Relaxed structures from a DFT study of randomly placed H atoms on N sites in ZrN (Fm-3m); 5.8 per 100 lattice sites, or 12% of the N sites

They can include metastable forms, forms that only their symmetry keeps from distorting, and reference structures, such as a clean host or a free molecule. Many lattices were held, and may come from another functional. Learned potentials proposed many of the starting structures, and made any amorphous part.

A periodic cell (12 H, 92 N and 104 Zr atoms), relaxed in PBEsol with the lattice free:
208
Lattice="6.8283 -9.1095 6.8236 -11.3761 -6.8268 0.0025 4.559 -6.8367 -11.3857" pbc="T T T"
N -4.541 -15.938 -9.104
N -2.29 -13.654 -9.103
Zr 0.002 -13.673 -9.052
Zr -4.546 -13.645 -9.102
N -4.53 -11.389 -9.1
Zr -2.267 -11.397 -9.121
N 0.004 -11.391 -9.105
Zr 2.283 -11.409 -9.143
Zr 0.014 -9.157 -9.114
N -2.28 -9.126 -9.115
N 2.295 -9.122 -9.104
Zr 4.556 -9.107 -9.12
N 4.575 -6.851 -9.113
Zr 2.351 -6.812 -9.123
Zr 2.279 -13.679 -6.855
H -6.823 -11.38 -6.871
Zr -2.262 -18.215 -6.827
N 0.023 -18.207 -6.839
H -2.271 -15.98 -6.833
N 2.279 -15.954 -6.836
Zr -4.57 -15.93 -6.83
Zr 0.056 -15.942 -6.839
N -4.545 -13.658 -6.832
N 0.023 -13.653 -6.815
Zr 6.785 -13.67 -6.841
Zr -2.264 -13.615 -6.845
N 4.553 -13.649 -6.831
Zr -4.514 -11.39 -6.829
N -2.27 -11.382 -6.835
Zr 0.015 -11.391 -6.845
N 2.286 -11.384 -6.841
Zr 4.573 -11.395 -6.833
N 6.831 -11.382 -6.847
N -4.537 -9.1 -6.822
Zr -2.27 -9.099 -6.841
N 0.005 -9.125 -6.811
Zr 2.266 -9.091 -6.836
N 4.561 -9.118 -6.829
Zr 4.553 -6.885 -6.818
Zr 0.014 -6.827 -6.786
N 2.283 -6.842 -6.835
Zr 2.234 -4.569 -6.825
Zr 2.314 -20.493 -4.555
Zr -0.017 -18.18 -4.576
N 2.294 -18.211 -4.562
Zr 4.574 -18.216 -4.552
N 6.828 -18.226 -4.567
N 4.56 -15.953 -4.556
N -4.555 -15.945 -4.556
N 0.02 -15.95 -4.556
Zr 6.863 -15.939 -4.634
Zr -4.549 -13.667 -4.563
N 2.299 -13.664 -4.57
Zr 4.576 -13.682 -4.551
N 6.828 -13.661 -4.568
N -2.28 -13.649 -4.551
N -4.541 -11.391 -4.557
N 0.001 -11.39 -4.562
Zr 6.858 -11.395 -4.576
N -2.27 -9.129 -4.559
N 2.284 -9.121 -4.568
N -4.561 -6.828 -4.56
Zr -2.283 -6.844 -4.595
N 0.007 -6.833 -4.551
Zr 2.298 -6.831 -4.606
N 4.576 -6.832 -4.554
N 2.267 -4.553 -4.558
H 0.01 -20.494 -4.526
N -2.277 -18.21 -4.544
Zr 2.277 -15.952 -4.549
N 9.11 -15.953 -4.549
Zr -2.264 -15.938 -4.508
Zr 0 -13.675 -4.545
Zr 9.051 -13.67 -4.527
Zr -6.831 -11.389 -4.489
Zr -2.275 -11.388 -4.546
Zr 2.278 -11.38 -4.541
N 4.563 -11.384 -4.549
N -6.82 -9.096 -4.533
Zr -4.541 -9.11 -4.546
Zr 0.004 -9.093 -4.532
Zr 4.553 -9.084 -4.546
Zr 0.006 -4.573 -4.519
Zr 0.001 -20.499 -2.285
Zr -2.241 -18.25 -2.294
N 0.018 -18.203 -2.288
Zr 2.275 -18.237 -2.281
Zr -4.545 -15.935 -2.296
N -2.27 -15.949 -2.273
Zr -0.004 -15.946 -2.285
N 2.276 -15.941 -2.269
Zr 4.532 -15.937 -2.286
H 6.829 -15.941 -2.281
N -4.534 -13.659 -2.27
Zr -2.25 -13.655 -2.273
N 0.008 -13.684 -2.301
Zr 2.272 -13.66 -2.272
N 4.547 -13.651 -2.288
N 9.099 -13.664 -2.286
Zr 6.838 -13.62 -2.292
N -6.813 -11.369 -2.257
Zr -4.547 -11.373 -2.293
N -2.277 -11.379 -2.281
Zr 0.011 -11.396 -2.312
N 2.287 -11.382 -2.278
Zr 4.545 -11.389 -2.287
N 6.835 -11.385 -2.277
Zr 2.267 -9.153 -2.265
N -9.105 -9.105 -2.274
Zr -6.806 -9.099 -2.281
N -4.551 -9.128 -2.285
N 0.001 -9.124 -2.302
N 4.563 -9.129 -2.279
N -6.841 -6.825 -2.275
Zr -4.589 -6.839 -2.314
H -2.256 -6.797 -2.286
Zr -0.003 -6.83 -2.314
H 2.25 -6.819 -2.286
Zr 4.602 -6.839 -2.296
Zr -2.282 -4.59 -2.255
N -0.002 -4.542 -2.291
Zr 2.269 -4.534 -2.278
Zr 0.02 -2.277 -2.28
Zr -2.263 -9.15 -2.247
Zr 0.013 -9.083 -0.075
N -2.276 -18.209 -0.016
Zr 0.005 -18.202 0.005
N -4.559 -15.943 0.001
Zr -2.27 -15.937 -0.002
N 0.012 -15.947 -0.004
Zr 2.287 -15.944 -0.001
N 4.559 -15.946 0.001
Zr -4.537 -13.67 0.006
N -2.287 -13.668 -0.002
Zr 0.006 -13.696 -0.017
N 2.296 -13.676 0.01
Zr 4.55 -13.676 -0.005
N 6.826 -13.65 0.009
Zr -6.846 -11.386 0.005
N -4.541 -11.379 0.002
Zr -2.28 -11.376 0.004
Zr 2.31 -11.378 0.001
N 4.557 -11.385 -0.003
Zr 6.849 -11.396 0.007
H -0.002 -11.349 -0.012
Zr -9.096 -9.117 0.016
N -6.828 -9.12 -0.014
Zr -4.532 -9.127 -0.005
N -2.273 -9.124 -0.002
N 2.288 -9.118 0.009
Zr 4.524 -9.099 -0.002
H -0.023 -6.852 -0.009
N -9.107 -6.844 0.001
Zr -6.877 -6.831 0.021
H -4.52 -6.844 -0.005
Zr 2.323 -6.832 0.042
N 4.568 -6.831 0.008
N -6.828 -4.541 -0.004
Zr -4.525 -4.507 -0.015
N -2.269 -4.54 0.009
Zr -0.006 -4.516 -0.032
N 2.278 -4.536 0.01
Zr -2.288 -2.272 0.045
N 0.004 -2.27 -0.001
Zr -2.249 -6.839 0.053
Zr 4.543 -11.389 2.236
Zr -6.814 -9.095 2.219
Zr -2.326 -9.095 2.236
Zr 4.54 -6.828 2.238
Zr -2.267 -18.236 2.267
Zr -4.558 -15.931 2.303
N -2.274 -15.945 2.266
Zr 0.013 -15.944 2.277
N -4.541 -13.655 2.261
N 0.006 -13.681 2.284
Zr 2.289 -13.652 2.289
N 4.562 -13.67 2.266
Zr -2.267 -13.647 2.265
N -6.818 -11.369 2.263
Zr -4.549 -11.375 2.301
N -2.286 -11.381 2.287
Zr 0.01 -11.432 2.305
N 2.285 -11.387 2.273
N 6.832 -11.389 2.266
N -4.544 -9.117 2.276
H 0.003 -9.107 2.273
Zr 2.331 -9.104 2.27
N 4.556 -9.11 2.259
N -2.28 -6.821 2.284
Zr 0.009 -6.784 2.303
N 2.284 -6.827 2.278
Zr 2.283 -4.575 2.275
N 0.007 -4.541 2.28
N -4.534 -15.946 4.542
Zr -2.292 -15.914 4.549
Zr -4.52 -13.657 4.497
N -2.255 -13.655 4.531
N 2.265 -13.659 4.538
Zr 2.239 -11.386 4.543
H 4.552 -11.386 4.548
N 2.281 -9.115 4.537
H 4.558 -6.828 4.55
Zr 0.022 -13.667 4.552
Zr -2.29 -11.396 4.551
N 0 -11.395 4.555
Zr 0.008 -9.1 4.603
Zr 4.565 -9.09 4.562
Zr 6.803 -9.139 6.797

A periodic cell (12 H, 92 N and 104 Zr atoms), relaxed in PBEsol with the lattice free:
208
Lattice="-11.376 -0.0024 -6.8201 -4.5637 9.1106 9.1189 4.566 9.1092 -9.1164" pbc="T T T"
N -6.814 9.105 -13.664
Zr -4.517 9.104 -13.649
H -9.082 4.555 -11.375
N -6.807 6.825 -11.373
Zr -4.534 6.814 -11.394
Zr -9.059 6.88 -11.371
Zr -6.821 9.115 -11.377
N -4.545 9.094 -11.375
Zr -2.263 9.107 -11.39
N 0.014 9.111 -11.375
N -6.83 11.39 -11.388
Zr -4.536 11.384 -11.379
Zr -2.281 11.38 -9.162
Zr -9.043 4.545 -9.072
N -6.821 4.569 -9.078
N -9.082 6.827 -9.087
Zr -6.855 6.811 -9.113
N -4.552 6.832 -9.108
Zr -2.251 6.82 -9.097
Zr -9.074 9.087 -9.115
N -6.818 9.097 -9.099
Zr -4.515 9.131 -9.1
N -2.264 9.085 -9.123
Zr -0.006 9.122 -9.105
N 2.28 9.111 -9.108
N -9.081 11.391 -9.098
Zr -6.813 11.383 -9.103
N -4.562 11.382 -9.104
Zr -9.113 13.663 -9.105
N -6.829 13.673 -9.102
Zr -9.12 6.832 -6.854
N 2.3 6.84 -6.854
Zr 0.014 6.855 -6.858
Zr -2.274 13.715 -6.865
N -11.377 2.261 -6.814
Zr -9.115 2.28 -6.842
N -6.834 2.276 -6.814
Zr -11.372 4.542 -6.766
Zr -2.326 4.541 -6.845
N -9.082 4.554 -6.822
Zr -6.824 4.551 -6.835
N -4.56 4.557 -6.815
N -6.816 6.828 -6.825
Zr -4.52 6.828 -6.827
N -2.271 6.823 -6.838
Zr -2.269 9.048 -6.832
Zr -11.372 9.122 -6.802
N -9.083 9.108 -6.808
Zr -6.822 9.108 -6.827
N -4.557 9.099 -6.83
N 0.013 9.107 -6.837
Zr 2.265 9.079 -6.813
N -11.374 11.4 -6.796
Zr -9.123 11.375 -6.838
N -6.815 11.393 -6.824
Zr -4.554 11.396 -6.816
H -2.266 11.382 -6.8
Zr 0.032 11.4 -6.835
N 2.288 11.375 -6.834
N -9.084 13.658 -6.82
Zr -6.788 13.67 -6.817
N -4.553 13.662 -6.841
N -11.369 15.943 -6.817
Zr -9.082 15.94 -6.815
N -6.822 15.938 -6.835
N -9.108 2.268 -4.554
Zr -6.845 2.266 -4.552
N -4.556 2.276 -4.552
Zr -4.523 4.56 -4.555
N -2.294 4.557 -4.555
N -9.088 6.838 -4.561
H 0.002 6.81 -4.568
N -11.386 9.096 -4.558
Zr -4.507 9.126 -4.553
N -2.268 9.095 -4.555
N 2.285 9.12 -4.564
Zr -0.012 9.185 -4.596
Zr -11.383 11.394 -4.575
N -9.078 11.383 -4.566
Zr -6.804 11.38 -4.551
N 0.009 11.397 -4.563
Zr -4.567 13.602 -4.554
Zr 0.032 13.642 -4.552
N -11.362 13.676 -4.558
H -2.27 13.681 -4.555
Zr -6.862 15.95 -4.556
Zr -11.374 2.28 -4.548
Zr -0.065 4.546 -4.549
N -11.401 4.556 -4.532
Zr -9.104 4.552 -4.54
N -6.81 4.55 -4.55
Zr -11.36 6.832 -4.547
Zr -6.842 6.834 -4.537
N -4.559 6.83 -4.547
Zr -2.313 6.838 -4.542
Zr -9.118 9.115 -4.529
N -6.816 9.107 -4.546
Zr -2.261 11.315 -4.53
N -4.555 11.374 -4.542
Zr 2.254 11.374 -4.54
Zr -9.11 13.653 -4.52
N -6.829 13.655 -4.544
Zr -11.406 15.922 -4.511
N -9.115 15.939 -4.546
H -4.553 15.937 -4.545
N -6.814 2.278 -2.285
Zr -4.533 2.275 -2.253
N -2.291 2.254 -2.272
Zr -11.358 4.542 -2.268
Zr -2.309 4.55 -2.263
N -9.108 4.569 -2.259
Zr -6.852 4.553 -2.267
N -4.565 4.557 -2.274
H -0.011 4.574 -2.276
N -11.395 6.828 -2.261
N -6.817 6.829 -2.257
Zr -4.53 6.833 -2.27
N -2.278 6.826 -2.274
Zr 0.018 6.799 -2.253
Zr -9.114 6.852 -2.275
N -9.082 9.103 -2.278
Zr -6.841 9.114 -2.266
N -4.56 9.097 -2.268
Zr -2.309 9.057 -2.268
H 0.003 9.079 -2.275
H -11.407 11.384 -2.255
Zr -9.056 11.381 -2.304
N -6.805 11.383 -2.276
Zr -4.568 11.401 -2.282
H -2.272 11.378 -2.318
Zr 0.043 11.452 -2.279
N -9.073 13.67 -2.269
Zr -6.818 13.664 -2.263
N -4.564 13.669 -2.271
N 0.009 13.686 -2.259
N -6.832 15.942 -2.257
Zr -0.012 15.937 -2.3
Zr -0.001 2.245 -2.244
Zr -11.358 9.077 -2.249
Zr -11.319 13.672 -2.248
Zr -2.275 13.737 -2.242
Zr -4.537 15.933 -2.248
N -2.262 15.97 -2.244
Zr -4.554 13.652 -0.07
Zr 0.001 0.009 -0.002
N -4.541 2.27 -0.005
Zr -2.266 2.292 -0.015
Zr -9.095 4.525 0.029
Zr -4.56 4.537 0.017
N -6.824 4.572 -0.001
N -2.296 4.566 0.018
N -13.664 6.839 0.031
N -9.105 6.832 0.022
Zr -6.838 6.841 0.018
N -4.546 6.831 0.01
Zr -2.251 6.834 -0.028
N -0.003 6.832 0.009
Zr -11.378 6.852 0.024
Zr -13.653 9.137 -0.007
N -11.396 9.101 0.031
Zr -9.116 9.081 0.004
N -6.819 9.103 0.017
Zr -4.543 9.128 0.004
N -2.288 9.101 0.027
N -13.66 11.373 0.036
H -9.105 11.389 0.006
Zr -6.761 11.399 0.022
N -4.544 11.382 0.017
Zr -9.113 13.687 0.001
N -6.832 13.68 -0.003
N -2.273 13.671 0.006
Zr -0.003 13.657 -0.003
Zr -2.281 15.934 0.024
N -4.548 15.952 -0.008
Zr -11.441 11.387 0.054
Zr -2.269 11.389 0.075
N -4.554 4.563 2.28
Zr -2.303 4.557 2.269
Zr -9.103 6.818 2.265
Zr -4.573 6.816 2.296
N -2.273 6.843 2.276
N -6.828 6.857 2.27
N -13.659 9.11 2.292
Zr -11.377 9.103 2.288
N -9.107 9.105 2.284
Zr -6.845 9.123 2.296
N -4.553 9.102 2.274
Zr -2.27 9.139 2.287
Zr -9.09 11.384 2.329
N -6.83 11.368 2.287
Zr -4.559 11.368 2.255
N -2.273 11.378 2.273
H -4.57 13.661 2.302
Zr -2.224 13.668 2.254
N -2.278 4.556 4.549
N -2.275 9.109 4.542
N -4.544 6.84 4.556
Zr -2.285 6.841 4.569
Zr -6.779 6.882 4.559
N -11.394 9.118 4.568
Zr -9.12 9.15 4.565
N -6.838 9.122 4.559
Zr -4.559 9.067 4.57
Zr -6.883 11.391 4.565
H -4.536 11.391 4.572
Zr -2.298 11.369 4.562
Zr -6.84 9.11 6.823
N -4.56 9.101 6.856

A periodic cell (12 H, 92 N and 104 Zr atoms), relaxed in PBEsol with the lattice free:
208
Lattice="0.002 -9.1097 9.0952 -4.5561 9.1251 9.1096 -13.6613 -2.2778 -2.2772" pbc="T T T"
Zr -13.657 -4.509 0.004
N -13.663 -2.275 0.007
Zr -11.394 -2.264 -0.005
N -9.124 -2.271 0.005
Zr -6.811 -2.257 -0.018
N -11.392 -0.021 -0.013
Zr -9.164 -0.025 0.013
H -6.83 -0.037 -0.007
Zr -4.5 -0.001 0.047
N -2.274 -0.005 0.008
Zr -13.655 0.008 0.064
Zr -11.371 -4.59 2.235
Zr -13.663 -6.833 2.312
Zr -6.841 -4.579 2.294
N -13.663 -4.544 2.287
N -9.113 -4.528 2.3
Zr -13.661 -2.275 2.264
N -11.379 -2.277 2.282
Zr -9.088 -2.27 2.258
N -6.825 -2.274 2.274
Zr -4.566 -2.27 2.263
N -2.284 -2.277 2.263
N -13.664 -0.006 2.294
Zr -11.371 -0.01 2.257
N -9.115 -0.018 2.305
Zr -6.859 0.024 2.319
N -4.548 0.004 2.291
Zr -2.268 -0.008 2.274
Zr -9.065 2.291 2.293
N -6.826 2.288 2.29
Zr -4.562 2.271 2.27
N -13.662 -6.826 4.544
N -9.108 -6.833 4.539
N -11.387 -4.551 4.548
N -6.83 -4.56 4.535
N -2.285 -4.559 4.549
N -13.661 -2.269 4.548
N -9.114 -2.267 4.546
Zr -6.833 -2.279 4.502
N -4.55 -2.28 4.541
Zr -2.286 -2.278 4.549
Zr -9.103 0.018 4.548
N -6.838 0.004 4.543
Zr -6.824 2.296 4.509
N -4.546 2.282 4.548
Zr -2.283 2.282 4.544
Zr -11.388 -6.841 4.553
Zr -13.658 -4.557 4.555
Zr -4.553 -4.555 4.554
Zr -9.104 -4.549 4.556
Zr -11.375 -2.263 4.564
N -15.936 0.003 4.558
Zr -13.657 0.018 4.558
N -11.385 -0.008 4.564
Zr -4.572 0.003 4.558
N -2.282 0.004 4.554
Zr -15.941 2.287 4.562
N -13.676 2.283 4.573
Zr -11.391 2.277 4.611
N -9.106 2.287 4.555
Zr -13.658 4.559 4.55
Zr -9.105 4.558 4.553
Zr -4.574 4.552 4.569
N -2.282 4.562 4.556
H -13.661 -9.108 6.815
Zr -11.307 -9.095 6.834
N -9.105 -9.119 6.802
Zr -6.884 -9.099 6.801
Zr -13.652 -6.762 6.828
N -11.383 -6.837 6.794
Zr -9.104 -6.82 6.816
N -6.823 -6.827 6.796
Zr -4.554 -6.798 6.833
N -2.271 -6.824 6.816
N -13.672 -4.552 6.808
Zr -11.376 -4.563 6.816
Zr -6.852 -4.63 6.836
N -4.551 -4.564 6.822
Zr -2.271 -4.563 6.814
N -9.106 -4.549 6.794
Zr -13.651 -2.285 6.799
N -11.381 -2.26 6.81
Zr -9.174 -2.291 6.844
Zr -4.522 -2.269 6.828
N -2.277 -2.28 6.829
H -6.827 -2.231 6.823
N -13.667 0.001 6.807
Zr -11.391 0.011 6.843
N -9.117 0.005 6.811
Zr -6.83 0.006 6.833
N -4.548 0.005 6.813
Zr -2.29 0.002 6.834
H -6.822 2.248 6.835
N -15.939 2.284 6.821
Zr -13.659 2.298 6.813
N -11.378 2.281 6.826
Zr -9.171 2.301 6.844
Zr -4.519 2.288 6.842
N -13.668 4.582 6.804
Zr -11.394 4.564 6.804
N -9.106 4.58 6.807
Zr -6.827 4.626 6.84
N -4.541 4.576 6.825
Zr -4.558 6.841 6.837
Zr -15.938 0.019 6.852
Zr -15.928 4.551 6.86
Zr -13.642 6.841 6.859
Zr -9.129 6.806 6.854
Zr -11.436 -6.884 9.037
Zr -4.567 4.558 9.047
N -13.678 -6.838 9.086
H -9.111 -6.826 9.093
Zr -6.77 -6.787 9.085
N -4.547 -6.813 9.113
Zr -2.341 -6.837 9.09
Zr -13.7 -4.613 9.106
N -6.82 -4.553 9.102
N -2.29 -4.551 9.095
H -11.385 -4.542 9.095
Zr -9.061 -4.507 9.089
Zr -4.561 -4.548 9.089
Zr -15.968 -2.277 9.103
Zr -6.831 -2.273 9.134
N -4.548 -2.273 9.108
Zr -2.273 -2.269 9.112
H -13.667 -2.216 9.103
Zr -11.338 -2.229 9.095
N -9.104 -2.249 9.106
N -15.947 0.008 9.101
Zr -13.672 0.001 9.102
N -11.365 0.009 9.113
Zr -9.086 0.012 9.084
N -6.828 0.006 9.116
Zr -4.561 0.018 9.078
N -2.282 0.014 9.099
Zr -11.328 2.234 9.108
Zr -15.935 2.296 9.103
H -13.708 2.265 9.113
N -9.104 2.271 9.107
Zr -6.829 2.296 9.148
N -4.549 2.281 9.113
N -15.943 4.6 9.105
Zr -13.712 4.615 9.108
H -11.394 4.617 9.098
Zr -9.049 4.568 9.089
N -6.834 4.585 9.12
N -9.093 6.838 9.133
Zr -6.845 6.849 9.094
N -4.556 6.84 9.111
Zr -4.564 9.069 9.113
Zr -13.685 -6.816 11.361
H -11.389 -6.833 11.364
N -2.284 -6.83 11.368
N -13.67 -4.556 11.403
Zr -6.859 -4.563 11.362
Zr -2.258 -4.553 11.375
Zr -15.911 -4.546 11.355
Zr -11.387 -4.499 11.378
N -9.108 -4.542 11.4
N -4.551 -4.544 11.383
N -15.945 -2.26 11.392
Zr -13.644 -2.295 11.382
Zr -9.125 -2.301 11.357
N -6.826 -2.258 11.378
Zr -4.544 -2.268 11.367
N -2.286 -2.29 11.372
N -11.372 -2.249 11.401
Zr -15.919 0.03 11.35
N -13.661 0.008 11.393
Zr -11.405 0.013 11.364
N -9.108 -0.002 11.375
Zr -6.833 0.028 11.38
N -4.549 0.008 11.375
Zr -4.551 2.238 11.371
N -15.937 2.282 11.406
Zr -13.652 2.31 11.371
N -11.371 2.268 11.401
Zr -9.119 2.298 11.368
N -6.841 2.286 11.39
N -9.119 4.583 11.389
Zr -6.901 4.563 11.383
H -4.508 4.571 11.38
N -6.833 -4.532 13.633
Zr -15.94 -2.256 13.644
N -13.666 -2.265 13.642
N -9.107 -2.277 13.634
N -15.93 0.01 13.649
Zr -13.665 0.011 13.645
Zr -9.095 0.016 13.634
N -6.82 0.011 13.645
N -9.108 2.302 13.64
N -4.554 2.284 13.649
N -15.94 -4.535 13.653
N -11.38 -4.534 13.656
Zr -11.372 -2.258 13.663
Zr -6.839 -2.266 13.669
N -4.54 -2.263 13.653
N -11.391 0.011 13.655
Zr -4.558 0.021 13.668
Zr -11.377 2.285 13.66
Zr -6.837 2.288 13.671
N -15.927 -2.267 15.916
N -11.393 -2.269 15.908
N -6.83 -2.259 15.922
H -9.111 0.013 15.917
Zr -6.775 0.025 15.932
N -4.542 0.003 15.928
Zr -4.549 2.295 15.878
